Relaxed crystal structures

Eu3Si6O9N4 (P3), relaxed in r2SCAN:
{"group": "P3", "cell": {"a": 7.099, "c": 6.546}, "sites": [["Eu", "1a", 0, 0, 0], ["Eu", "1b", "1/3", "2/3", 0.1216], ["Eu", "1c", "2/3", "1/3", 0.1604], ["Si", "3d", 0.0383, 0.2572, 0.4668], ["Si", "3d", 0.4459, 0.3784, 0.6933], ["O", "3d", -0.0012, 0.2945, 0.233], ["O", "3d", 0.1206, 0.7038, 0.5238], ["O", "3d", 0.3748, 0.3757, 0.9253], ["N", "1a", 0, 0, 0.5119], ["N", "3d", 0.4216, 0.1283, 0.6334]]}

Eu2SiO4 (P21/c), relaxed in r2SCAN:
{"group": "P2_1/c", "cell": {"a": 5.655, "b": 7.073, "c": 10.918, "beta": 117.53}, "sites": [["Eu", "4e", 0.0248, -0.0001, 0.3023], ["Eu", "4e", 0.3104, 0.6575, 0.5761], ["Si", "4e", 0.3401, 0.2205, 0.5816], ["O", "4e", 0.1498, 0.176, 0.1385], ["O", "4e", 0.2516, 0.1832, 0.9289], ["O", "4e", 0.2872, 0.5051, 0.0689], ["O", "4e", 0.3453, 0.7351, 0.3187]]}

EuGdAlO4 (I4mm), relaxed in r2SCAN:
{"group": "I4mm", "cell": {"a": 3.702, "c": 12.161}, "sites": [["Eu", "2a", 0, 0, 0], ["Gd", "2a", 0, 0, 0.2866], ["Al", "2a", 0, 0, 0.6431], ["O", "2a", 0, 0, 0.4775], ["O", "2a", 0, 0, 0.8062], ["O", "4b", 0, 0.5, 0.1508]]}

LaEuAlO4 (I4mm), relaxed in r2SCAN:
{"group": "I4mm", "cell": {"a": 3.755, "c": 12.454}, "sites": [["Eu", "2a", 0, 0, 0], ["La", "2a", 0, 0, 0.2865], ["Al", "2a", 0, 0, 0.6375], ["O", "2a", 0, 0, 0.4807], ["O", "2a", 0, 0, 0.8034], ["O", "4b", 0, 0.5, 0.1444]]}

EuB2O4 (Pbcn), relaxed in r2SCAN:
{"group": "Pbcn", "cell": {"a": 12.044, "b": 4.34, "c": 6.533}, "sites": [["Eu", "4c", 0, 0.2373, 0.25], ["B", "8d", 0.1944, 0.3281, 0.6271], ["O", "8d", 0.0911, 0.2329, 0.5949], ["O", "8d", 0.2111, 0.3525, 0.1479]]}

EuGd2Te4 (P2/m), relaxed in r2SCAN:
{"group": "P2/m", "cell": {"a": 7.636, "b": 4.471, "c": 7.898, "beta": 108.07}, "sites": [["Eu", "1a", 0, 0, 0], ["Gd", "1f", 0, 0.5, 0.5], ["Gd", "1g", 0.5, 0, 0.5], ["Te", "2m", 0.2447, 0, 0.7329], ["Te", "2n", 0.2605, 0.5, 0.2591]]}

EuGd2Te4 (Pnma), relaxed in r2SCAN:
{"group": "Pnma", "cell": {"a": 13.711, "b": 4.429, "c": 16.028}, "sites": [["Eu", "4c", 0.7553, 0.25, 0.6688], ["Gd", "4c", 0.4095, 0.25, 0.0926], ["Gd", "4c", 0.4427, 0.25, 0.6134], ["Te", "4c", 0.2019, 0.25, 0.176], ["Te", "4c", 0.1293, 0.25, 0.4597], ["Te", "4c", 0.537, 0.25, 0.7853], ["Te", "4c", 0.4038, 0.25, 0.4234]]}
